Relaxed structures from a DFT study of these cases:
- an O dangling bond (backed by three Hf) near the interface of amorphous HfO2 on monolayer MoS2
- an O dangling bond (backed by three Hf) with added H near the interface of amorphous HfO2 on monolayer MoS2

They can include metastable forms and reference structures, such as a clean host or a free molecule. Learned potentials proposed many of the starting structures, and made any amorphous part.

A periodic cell (H9Hf46Mo16O96S32, net moment 1 μB), relaxed in r2SCAN+rVV10:
199
Lattice="12.6898 0 0 0 10.9897 0 0 0 19.6023" pbc="T T T"
S 7.705 1.401 1.518
S 10.911 1.407 1.544
S 6.119 4.144 1.537
S 9.322 4.128 1.527
S 12.503 4.133 1.538
S 1.397 6.887 1.534
S 7.707 6.892 1.51
S 10.91 6.876 1.492
S 12.514 9.65 1.5
S 2.981 9.656 1.544
S 9.319 9.668 1.517
S 1.389 1.4 1.552
S 4.535 1.406 1.558
S 2.963 4.142 1.58
S 4.527 6.911 1.573
S 6.124 9.656 1.558
Mo 10.919 8.718 3.037
Mo 2.96 0.485 3.121
Mo 6.133 0.491 3.106
Mo 9.302 0.494 3.075
Mo 12.488 0.47 3.092
Mo 1.379 3.224 3.128
Mo 4.554 3.231 3.122
Mo 7.722 3.234 3.075
Mo 10.906 3.238 3.102
Mo 2.966 5.978 3.123
Mo 6.137 5.982 3.089
Mo 9.307 5.979 3.054
Mo 12.491 5.975 3.079
Mo 1.39 8.722 3.08
Mo 4.553 8.735 3.119
Mo 7.722 8.723 3.068
S 7.723 1.412 4.646
S 10.876 1.39 4.648
S 9.305 4.163 4.635
S 7.736 6.9 4.625
S 10.883 6.895 4.597
S 9.329 9.616 4.579
S 12.488 9.612 4.613
S 1.353 1.378 4.665
S 4.552 1.398 4.679
S 2.975 4.147 4.691
S 6.156 4.157 4.651
S 12.479 4.166 4.661
S 1.373 6.898 4.658
S 4.568 6.896 4.669
S 2.956 9.633 4.669
S 6.158 9.642 4.665
H 9.043 10.091 6.701
H 11.22 7.437 7.019
O 2.48 2.015 7.235
H 9.02 3.395 7.159
O 11.892 10.652 7.292
O 12.062 2.562 7.356
H 6.284 5.412 7.423
O 12.11 7.509 7.386
O 9.145 10.78 7.367
O 6.7 6.285 7.543
Hf 10.718 1.187 7.571
O 1.576 4.738 7.611
O 3.631 6.603 7.611
O 5.314 3.857 7.781
O 4.303 9.768 7.81
O 8.944 2.803 7.928
O 1.895 9.752 7.969
O 5.162 1.07 8.25
Hf 3.093 0.485 8.313
Hf 3.582 4.713 8.259
O 10.99 4.978 8.327
Hf 1.038 2.828 8.364
Hf 12.649 9.274 8.428
O 7.566 8.958 8.481
Hf 0.081 5.797 8.554
Hf 3.249 8.195 8.636
Hf 6.578 2.572 8.662
Hf 5.982 10.196 8.826
O 1.291 7.475 9.054
O 7.494 0.672 9.246
O 1.037 1.085 9.325
Hf 7.185 7.025 9.257
O 9.102 6.433 9.427
O 10.699 8.851 9.441
Hf 9.086 10.057 9.427
O 10.458 0.71 9.466
O 2.963 3.191 9.582
O 7.458 4.393 9.556
Hf 9.588 4.401 9.602
O 5.285 8.062 9.57
O 0.571 4.245 9.91
O 3.688 5.548 10.141
O 3.179 0.152 10.307
O 12.157 6.53 10.426
O 0.463 9.664 10.383
O 5.926 2.526 10.524
O 11.086 3.197 10.572
O 3.047 8.263 10.766
O 5.829 10.527 10.763
O 8.432 8.539 10.87
O 8.524 2.649 11.038
Hf 10.192 7.348 10.959
O 6.494 6.212 11.096
Hf 1.177 0.489 11.22
Hf 0.881 7.868 11.172
Hf 10.278 1.578 11.337
Hf 4.608 6.946 11.308
O 8.856 10.934 11.332
Hf 2.909 4.001 11.432
O 10.228 5.334 11.39
Hf 7.069 1.054 11.452
Hf 6.83 4.152 11.558
Hf 12.169 4.671 11.631
Hf 4.077 10.178 11.841
O 1.486 5.469 11.944
O 1.786 2.297 12.093
O 12.043 0.848 12.2
O 11.636 8.209 12.165
O 4.855 4.265 12.269
O 5.24 8.582 12.489
O 2.179 10.284 12.523
H 12.636 9.876 12.7
Hf 8.269 9.299 12.784
O 4.634 0.657 12.968
O 8.179 4.68 13.038
O 9.259 7.39 13.013
O 1.502 7.899 13.034
O 6.843 2.444 13.055
O 3.733 6.557 13.144
O 7.165 10.887 13.225
O 9.809 1.683 13.33
O 12.289 3.584 13.365
O 9.994 9.817 13.513
O 12.182 6.139 13.648
O 2.752 4.039 13.671
Hf 1.773 6.079 13.991
Hf 1.295 2.606 14.136
Hf 11.042 7.9 14.119
Hf 11.197 0.34 14.155
O 5.994 5.959 14.193
Hf 8.525 3.019 14.288
Hf 5.001 7.759 14.344
Hf 4.619 4.467 14.436
Hf 8.024 6.284 14.396
O 7.169 8.32 14.405
Hf 1.569 9.46 14.372
Hf 5.899 0.896 14.466
O 1.632 0.543 14.658
O 3.533 9.123 14.839
O 12.204 9.521 14.752
O 4.755 2.499 15.125
O 9.959 6.147 15.14
Hf 11.549 4.781 15.169
O 0.918 4.576 15.324
O 12.418 1.792 15.365
O 1.397 7.536 15.379
O 10.166 3.279 15.481
O 7.778 4.521 15.513
O 3.422 5.823 15.472
O 7.512 1.796 15.552
O 5.691 10.306 15.674
O 10.177 0.532 15.807
O 9.802 8.707 15.894
O 2.237 2.6 16.104
O 11.943 6.645 16.313
O 5.228 7.803 16.366
O 7.818 6.914 16.482
O 5.261 4.495 16.601
Hf 7.087 8.895 16.587
Hf 1.248 0.732 16.723
O 1.627 9.691 16.651
Hf 3.883 9.528 16.849
Hf 11.2 2.114 17.048
Hf 4.205 2.48 17.093
Hf 10.118 7.116 17.112
O 11.808 4.138 17.166
Hf 0.791 7.765 17.22
O 8.056 10.545 17.181
O 3.316 0.545 17.294
Hf 1.203 4.006 17.291
Hf 7.168 5.065 17.33
O 12.049 0.142 17.428
Hf 3.777 6.014 17.44
Hf 10.231 10.195 17.356
Hf 7.718 1.563 17.522
O 1.575 5.957 17.827
O 3.049 7.93 17.806
O 5.768 1.589 17.919
O 11.549 8.473 17.928
O 0.512 2.241 18.014
O 3.214 4.026 18.048
O 5.644 9.425 18.145
O 9.724 1.287 18.194
O 7.808 3.444 18.163
O 9.139 5.664 18.241
O 8.89 8.505 18.257
O 5.642 6.104 18.512
H 5.846 10.278 18.556
H 9.514 4.877 18.653
H 5.808 6.932 18.979
H 8.743 8.319 19.19

A periodic cell (H9Hf46Mo16O96S32, charge -1), relaxed in r2SCAN+rVV10:
199
Lattice="12.6898 0 0 0 10.9897 0 0 0 19.6023" pbc="T T T"
S 1.405 1.48 1.519
S 4.545 1.487 1.529
S 7.709 1.481 1.481
S 10.925 1.488 1.501
S 6.128 4.221 1.51
S 9.329 4.207 1.492
S 12.517 4.214 1.504
S 1.41 6.97 1.509
S 4.538 6.99 1.546
S 7.714 6.967 1.478
S 10.922 6.952 1.457
S 2.992 9.734 1.519
S 6.131 9.736 1.528
S 9.329 9.744 1.471
S 12.53 9.726 1.466
S 2.975 4.225 1.555
Mo 9.31 0.57 3.026
Mo 7.732 3.312 3.044
Mo 9.318 6.058 3.019
Mo 12.502 6.055 3.048
Mo 7.734 8.803 3.03
Mo 10.93 8.798 2.998
Mo 12.501 0.549 3.052
Mo 2.971 0.566 3.093
Mo 6.143 0.571 3.075
Mo 1.388 3.302 3.096
Mo 4.565 3.31 3.096
Mo 10.916 3.319 3.062
Mo 2.977 6.059 3.099
Mo 6.147 6.06 3.062
Mo 1.4 8.802 3.057
Mo 4.564 8.813 3.092
S 9.342 9.698 4.535
S 1.36 1.458 4.631
S 7.739 1.485 4.609
S 10.881 1.465 4.591
S 6.17 4.235 4.624
S 9.318 4.244 4.598
S 12.485 4.243 4.63
S 1.382 6.976 4.632
S 4.58 6.975 4.645
S 7.749 6.981 4.593
S 10.892 6.978 4.563
S 2.968 9.716 4.645
S 6.174 9.72 4.634
S 12.492 9.696 4.586
S 4.563 1.477 4.653
S 2.983 4.224 4.665
H 8.987 9.967 6.758
H 11.266 7.38 7.03
H 8.8 3.53 7.077
O 2.419 1.931 7.202
O 12.053 2.524 7.267
O 12.177 7.434 7.345
O 9.102 10.723 7.34
Hf 10.605 1.235 7.423
H 6.299 5.445 7.429
O 11.81 10.661 7.394
O 6.741 6.306 7.539
O 1.552 4.696 7.597
O 3.609 6.596 7.555
O 5.296 3.873 7.718
O 8.79 2.848 7.767
O 4.308 9.737 7.853
O 1.896 9.706 7.969
O 5.108 1.068 8.22
Hf 3.565 4.706 8.217
Hf 3.081 0.448 8.325
Hf 1.002 2.776 8.325
O 11.032 4.859 8.438
Hf 12.639 9.238 8.424
O 7.587 8.974 8.544
Hf 6.546 2.579 8.639
Hf 0.09 5.757 8.583
Hf 3.265 8.146 8.662
Hf 6.005 10.22 8.835
O 1.305 7.427 9.087
O 7.418 0.713 9.214
O 0.987 1.069 9.329
O 10.135 1.051 9.273
Hf 7.212 7.059 9.262
O 10.694 8.692 9.285
O 2.985 3.155 9.52
O 9.084 6.318 9.454
Hf 9.23 10.104 9.454
O 7.439 4.343 9.559
O 5.269 7.977 9.585
Hf 9.573 4.269 9.682
O 0.657 4.185 9.961
O 3.628 5.563 10.083
O 3.126 0.126 10.327
O 12.17 6.465 10.444
O 0.454 9.624 10.376
O 5.861 2.557 10.508
O 11.126 3.086 10.674
O 3.054 8.231 10.813
O 5.749 10.528 10.761
H 10.761 10.531 10.787
Hf 10.201 7.294 10.909
O 8.51 8.527 10.851
O 8.512 2.632 11.05
O 6.529 6.214 11.101
Hf 1.136 0.465 11.218
Hf 0.877 7.834 11.19
Hf 10.307 1.371 11.328
Hf 4.614 6.852 11.331
O 8.648 10.944 11.311
Hf 6.98 1.084 11.444
Hf 2.82 3.988 11.356
O 10.239 5.275 11.411
Hf 6.812 4.152 11.538
Hf 12.161 4.598 11.638
Hf 4.012 10.112 11.839
O 1.473 5.485 11.959
O 1.784 2.28 12.076
O 11.63 8.193 12.117
O 4.805 4.386 12.196
O 12.123 0.822 12.347
O 5.25 8.547 12.467
O 2.076 10.231 12.528
Hf 8.238 9.316 12.738
O 4.555 0.58 13.008
O 8.17 4.678 13.032
O 9.251 7.386 12.996
O 6.768 2.473 13.059
O 1.476 7.882 13.066
O 3.729 6.564 13.209
O 7.11 10.889 13.23
O 9.779 1.64 13.31
O 12.311 3.588 13.407
O 9.947 9.839 13.486
O 2.739 4.02 13.644
O 12.19 6.157 13.709
Hf 1.754 6.059 14.007
Hf 11.032 7.934 14.033
Hf 1.305 2.57 14.132
Hf 11.173 0.349 14.179
Hf 8.527 3.002 14.243
O 6.005 5.954 14.202
Hf 5.032 7.767 14.336
Hf 4.598 4.478 14.402
Hf 8.046 6.279 14.385
O 7.181 8.323 14.407
Hf 1.586 9.439 14.405
Hf 5.859 0.881 14.458
O 12.231 9.565 14.574
O 1.703 0.524 14.694
O 3.545 9.091 14.853
O 4.739 2.513 15.106
O 9.993 6.182 15.143
Hf 11.556 4.775 15.198
O 12.439 1.747 15.378
O 0.924 4.551 15.35
O 1.363 7.516 15.417
O 7.507 1.791 15.52
O 10.173 3.261 15.457
O 7.824 4.519 15.507
O 3.392 5.755 15.506
O 5.684 10.293 15.685
O 10.158 0.541 15.849
O 9.891 8.728 15.891
O 2.25 2.586 16.116
O 5.238 7.787 16.371
O 11.98 6.519 16.476
O 7.838 6.922 16.477
O 5.285 4.485 16.604
Hf 7.084 8.887 16.578
Hf 1.272 0.712 16.735
O 1.63 9.666 16.674
Hf 3.89 9.503 16.859
Hf 11.211 2.081 17.056
Hf 4.223 2.468 17.08
Hf 10.154 7.117 17.105
O 11.817 4.068 17.186
O 8.058 10.527 17.191
O 3.338 0.524 17.307
Hf 1.215 3.977 17.306
Hf 7.19 5.058 17.309
Hf 0.813 7.715 17.271
O 12.058 0.12 17.436
Hf 10.241 10.182 17.382
Hf 7.743 1.558 17.482
Hf 3.797 5.973 17.452
O 3.064 7.901 17.82
O 5.797 1.572 17.894
O 1.621 5.911 17.887
O 11.584 8.475 17.945
O 0.544 2.206 18.038
O 3.245 3.984 18.068
O 9.73 1.278 18.222
O 7.821 3.436 18.15
O 9.167 5.658 18.225
O 5.651 9.414 18.154
O 8.922 8.495 18.263
O 5.669 6.1 18.517
H 5.858 10.284 18.527
H 9.552 4.856 18.597
H 5.828 6.957 18.933
H 8.768 8.27 19.186

A periodic cell (H9Hf46Mo16O96S32, net moment 1 μB), relaxed in r2SCAN+rVV10:
199
Lattice="12.6898 0 0 0 10.9897 0 0 0 19.6023" pbc="T T T"
S 1.364 1.351 1.535
S 4.508 1.357 1.538
S 7.679 1.353 1.495
S 10.887 1.36 1.524
S 6.092 4.097 1.514
S 9.297 4.085 1.503
S 12.479 4.087 1.517
S 1.37 6.843 1.516
S 7.683 6.847 1.49
S 10.886 6.832 1.473
S 2.955 9.609 1.527
S 6.097 9.606 1.54
S 9.291 9.617 1.504
S 12.488 9.603 1.484
S 2.935 4.094 1.56
S 4.5 6.862 1.552
Mo 9.282 5.933 3.033
Mo 10.894 8.67 3.021
Mo 2.935 0.437 3.104
Mo 6.107 0.443 3.085
Mo 9.275 0.448 3.054
Mo 12.463 0.423 3.074
Mo 1.353 3.176 3.108
Mo 4.527 3.184 3.101
Mo 7.696 3.188 3.051
Mo 10.88 3.193 3.077
Mo 2.939 5.93 3.103
Mo 6.112 5.934 3.068
Mo 12.465 5.929 3.059
Mo 1.364 8.675 3.064
Mo 4.527 8.686 3.1
Mo 7.694 8.675 3.053
S 1.328 1.331 4.648
S 10.848 1.348 4.621
S 7.697 1.367 4.623
S 6.132 4.109 4.628
S 9.279 4.117 4.611
S 12.452 4.119 4.639
S 1.348 6.85 4.639
S 4.542 6.845 4.648
S 10.857 6.847 4.581
S 7.71 6.851 4.606
S 6.131 9.595 4.647
S 9.302 9.57 4.561
S 12.462 9.566 4.598
S 4.528 1.352 4.66
S 2.949 4.1 4.67
S 2.932 9.585 4.652
H 8.964 10.081 6.665
H 11.208 7.441 7
H 8.947 3.414 7.131
O 2.446 2.021 7.215
O 12.019 2.566 7.326
O 11.864 10.66 7.257
O 9.098 10.768 7.328
H 6.253 5.43 7.392
O 12.099 7.517 7.365
Hf 10.673 1.184 7.503
O 6.675 6.299 7.514
O 1.555 4.748 7.594
O 3.607 6.61 7.606
O 5.287 3.867 7.762
O 4.276 9.785 7.801
O 8.884 2.822 7.9
O 1.875 9.771 7.946
O 5.13 1.084 8.244
Hf 3.063 0.507 8.313
Hf 0.995 2.837 8.333
Hf 3.558 4.718 8.254
O 10.976 4.996 8.308
Hf 12.631 9.289 8.4
Hf 0.07 5.813 8.545
O 7.533 8.954 8.476
Hf 6.55 2.586 8.645
Hf 3.227 8.209 8.619
Hf 5.948 10.197 8.824
O 1.274 7.494 9.04
O 7.45 0.669 9.229
Hf 7.165 7.006 9.243
O 1.002 1.103 9.302
O 10.386 0.729 9.392
O 9.094 6.453 9.404
O 10.684 8.861 9.407
Hf 9.059 10.053 9.391
O 7.427 4.447 9.534
O 2.938 3.192 9.565
Hf 9.571 4.421 9.578
O 5.266 8.061 9.554
O 0.538 4.247 9.882
O 3.689 5.541 10.141
O 3.127 0.164 10.314
O 0.449 9.677 10.346
O 12.171 6.534 10.428
O 5.893 2.549 10.504
O 11.062 3.208 10.552
O 3.033 8.278 10.752
O 5.75 10.551 10.756
Hf 10.197 7.363 10.931
O 8.434 8.546 10.857
O 8.472 2.67 10.977
O 6.48 6.232 11.104
Hf 1.113 0.513 11.201
Hf 0.869 7.911 11.16
Hf 10.227 1.58 11.264
Hf 4.594 6.964 11.294
O 8.812 10.945 11.297
Hf 7.027 1.058 11.417
Hf 2.931 3.981 11.427
O 10.229 5.35 11.364
Hf 6.828 4.164 11.541
Hf 12.169 4.664 11.617
Hf 4.002 10.189 11.849
O 1.495 5.415 11.948
O 11.91 0.679 12
O 1.769 2.306 12.076
O 11.647 8.251 12.118
O 4.869 4.254 12.275
O 5.2 8.604 12.479
O 2.049 10.232 12.504
Hf 8.284 9.327 12.763
O 4.559 0.646 13.003
O 6.847 2.44 13.034
O 8.189 4.685 13.019
O 9.287 7.411 12.991
O 1.51 7.863 13.029
O 3.758 6.541 13.149
O 7.123 10.882 13.182
O 9.828 1.731 13.271
O 12.3 3.559 13.365
O 9.993 9.863 13.49
O 12.198 6.143 13.649
O 2.781 4.03 13.67
H 0.772 0.632 13.773
Hf 1.788 6.053 13.979
Hf 11.065 7.954 14.048
Hf 11.253 0.403 14.063
Hf 1.324 2.627 14.146
O 6.029 5.959 14.199
Hf 8.541 3.021 14.264
Hf 5.041 7.757 14.328
Hf 5.891 0.895 14.445
Hf 4.645 4.474 14.436
Hf 8.066 6.293 14.378
O 7.191 8.328 14.385
Hf 1.61 9.392 14.395
O 12.271 9.597 14.556
O 1.868 0.52 14.73
O 3.56 9.087 14.847
O 4.778 2.506 15.128
O 10.007 6.17 15.124
Hf 11.568 4.782 15.176
O 0.94 4.555 15.319
O 12.515 1.754 15.413
O 1.367 7.512 15.383
O 7.526 1.798 15.521
O 10.204 3.259 15.457
O 7.836 4.534 15.5
O 3.432 5.81 15.48
O 5.694 10.308 15.659
O 10.258 0.533 15.767
O 9.936 8.707 15.841
O 2.276 2.598 16.13
O 11.994 6.54 16.422
O 5.254 7.802 16.361
O 7.863 6.934 16.459
O 5.303 4.5 16.594
Hf 7.093 8.898 16.574
O 1.634 9.668 16.654
Hf 1.282 0.726 16.78
Hf 3.905 9.517 16.852
Hf 11.23 2.092 17.041
Hf 4.238 2.47 17.098
Hf 10.171 7.119 17.093
O 8.094 10.543 17.092
O 11.844 4.083 17.163
O 3.345 0.528 17.33
Hf 1.236 3.989 17.302
Hf 7.214 5.073 17.313
Hf 0.824 7.727 17.253
Hf 10.271 10.195 17.303
Hf 3.818 5.995 17.443
O 12.081 0.138 17.458
Hf 7.745 1.558 17.489
O 3.077 7.917 17.804
O 5.805 1.564 17.914
O 1.634 5.928 17.855
O 11.601 8.474 17.913
O 0.57 2.228 18.059
O 7.838 3.439 18.13
O 3.267 4.011 18.058
O 5.669 9.453 18.134
O 9.738 1.268 18.165
O 9.179 5.665 18.217
O 8.935 8.528 18.211
O 5.692 6.102 18.503
H 5.851 10.329 18.508
H 9.558 4.881 18.631
H 5.858 6.913 18.998
H 8.817 8.396 19.157

A periodic cell (H9Hf46Mo16O96S32, charge +1), relaxed in r2SCAN+rVV10:
199
Lattice="12.6898 0 0 0 10.9897 0 0 0 19.6023" pbc="T T T"
S 1.363 1.386 1.531
S 4.508 1.393 1.534
S 7.679 1.389 1.493
S 10.885 1.395 1.523
S 6.093 4.13 1.514
S 9.296 4.117 1.504
S 12.477 4.12 1.512
S 1.369 6.878 1.506
S 4.5 6.899 1.547
S 7.682 6.88 1.486
S 10.882 6.865 1.468
S 2.955 9.645 1.52
S 6.098 9.644 1.536
S 12.486 9.64 1.477
S 9.291 9.656 1.497
S 2.935 4.128 1.555
Mo 9.28 5.967 3.031
Mo 7.694 8.711 3.046
Mo 10.893 8.706 3.014
Mo 2.934 0.473 3.099
Mo 6.106 0.479 3.082
Mo 9.274 0.483 3.053
Mo 12.462 0.458 3.071
Mo 1.352 3.211 3.103
Mo 4.527 3.219 3.097
Mo 7.695 3.222 3.051
Mo 10.88 3.227 3.077
Mo 2.938 5.966 3.094
Mo 6.11 5.969 3.064
Mo 12.465 5.963 3.051
Mo 1.364 8.71 3.055
Mo 4.526 8.723 3.094
S 1.327 1.366 4.641
S 7.695 1.4 4.622
S 10.847 1.381 4.622
S 6.13 4.144 4.626
S 9.278 4.151 4.611
S 12.453 4.156 4.634
S 1.348 6.885 4.63
S 4.539 6.882 4.641
S 7.708 6.887 4.602
S 10.857 6.882 4.572
S 2.93 9.62 4.645
S 6.13 9.629 4.642
S 9.301 9.604 4.556
S 12.463 9.598 4.589
S 4.526 1.386 4.656
S 2.948 4.137 4.665
H 8.958 10.112 6.658
H 11.277 7.432 6.908
H 8.965 3.405 7.122
O 2.444 2.04 7.21
O 11.858 10.679 7.238
O 12.01 2.585 7.321
O 12.134 7.519 7.346
O 9.103 10.783 7.336
H 6.251 5.439 7.39
Hf 10.671 1.202 7.506
O 6.653 6.314 7.531
O 1.553 4.77 7.593
O 3.598 6.634 7.617
O 5.285 3.881 7.764
O 4.265 9.809 7.827
O 8.901 2.818 7.897
O 1.868 9.795 7.964
Hf 3.552 4.735 8.241
Hf 3.057 0.539 8.322
O 5.125 1.099 8.26
Hf 0.988 2.862 8.312
O 10.997 5.002 8.338
Hf 12.619 9.305 8.367
O 7.512 8.98 8.472
Hf 6.547 2.6 8.629
Hf 0.078 5.836 8.558
Hf 3.22 8.229 8.63
Hf 5.93 10.218 8.857
O 1.264 7.53 9.073
O 7.457 0.668 9.24
Hf 7.161 7.042 9.238
O 0.999 1.13 9.288
O 10.421 0.719 9.41
O 9.074 6.431 9.398
O 10.668 8.837 9.384
Hf 9.065 10.052 9.377
O 7.436 4.409 9.536
O 2.954 3.188 9.554
Hf 9.573 4.402 9.579
O 5.253 8.089 9.579
O 0.566 4.263 9.89
O 3.644 5.56 10.136
O 3.111 0.189 10.342
O 0.374 9.731 10.325
O 5.922 2.542 10.503
O 12.173 6.549 10.452
O 11.098 3.193 10.557
O 3.028 8.307 10.779
O 8.4 8.527 10.833
O 5.703 10.623 10.793
Hf 10.178 7.348 10.911
O 8.532 2.659 10.986
O 6.469 6.22 11.081
Hf 1.117 0.519 11.17
Hf 0.832 7.982 11.158
Hf 10.281 1.568 11.281
Hf 4.587 6.944 11.293
O 8.85 10.917 11.296
Hf 7.099 1.069 11.389
Hf 2.911 3.982 11.407
O 10.22 5.338 11.354
Hf 6.817 4.162 11.53
Hf 12.166 4.676 11.611
Hf 3.971 10.134 11.841
O 1.479 5.378 11.978
O 1.752 2.296 12.095
O 11.602 8.277 12.112
O 12.004 0.767 12.184
O 4.853 4.264 12.251
O 5.223 8.586 12.468
O 1.969 10.175 12.466
Hf 8.204 9.277 12.737
O 6.809 2.408 13.025
O 8.166 4.66 13.024
O 9.25 7.379 12.972
O 1.482 7.823 13.02
O 3.743 6.546 13.146
O 7.041 10.854 13.123
O 4.317 0.464 13.256
O 9.745 1.668 13.263
O 12.257 3.571 13.367
O 9.893 9.813 13.519
O 2.779 4.013 13.67
O 12.161 6.15 13.652
Hf 1.78 6.034 13.977
Hf 11.016 7.939 14.034
Hf 11.116 0.339 14.092
Hf 1.271 2.667 14.108
H 2.907 0.555 14.217
O 6.013 5.948 14.194
Hf 8.509 2.999 14.267
Hf 5.028 7.749 14.326
Hf 5.883 0.858 14.443
Hf 4.635 4.46 14.434
Hf 8.044 6.272 14.385
O 7.176 8.307 14.39
Hf 1.56 9.335 14.365
O 12.248 9.61 14.497
O 1.976 0.558 14.587
O 3.525 9.066 14.83
O 4.772 2.485 15.109
O 9.989 6.177 15.132
Hf 11.538 4.783 15.171
O 12.546 1.58 15.291
O 0.915 4.539 15.3
O 10.211 3.216 15.409
O 1.306 7.491 15.374
O 7.51 1.765 15.53
O 7.829 4.514 15.508
O 3.411 5.796 15.474
O 5.705 10.273 15.659
O 10.191 0.516 15.805
O 9.961 8.7 15.869
O 2.241 2.586 16.093
O 5.224 7.781 16.36
O 11.978 6.477 16.483
O 7.845 6.922 16.467
O 5.284 4.484 16.577
Hf 7.067 8.878 16.604
O 1.601 9.666 16.59
Hf 1.28 0.717 16.744
Hf 3.881 9.49 16.837
Hf 11.217 2.035 17.006
Hf 4.233 2.457 17.08
O 11.84 4.013 17.125
Hf 10.162 7.095 17.114
O 8.082 10.512 17.155
O 3.332 0.51 17.271
Hf 1.222 3.967 17.289
Hf 7.196 5.054 17.324
Hf 0.804 7.704 17.261
O 12.071 0.105 17.422
Hf 3.796 5.978 17.439
Hf 10.259 10.157 17.354
Hf 7.733 1.537 17.504
O 1.627 5.901 17.844
O 3.028 7.908 17.781
O 5.784 1.548 17.897
O 11.601 8.457 17.931
O 0.571 2.175 18.015
O 3.249 3.984 18.037
O 7.804 3.417 18.138
O 5.63 9.423 18.135
O 9.748 1.287 18.17
O 9.167 5.625 18.204
O 8.942 8.491 18.241
O 5.665 6.068 18.496
H 5.814 10.285 18.539
H 9.535 4.852 18.649
H 5.826 6.826 19.071
H 8.82 8.345 19.186
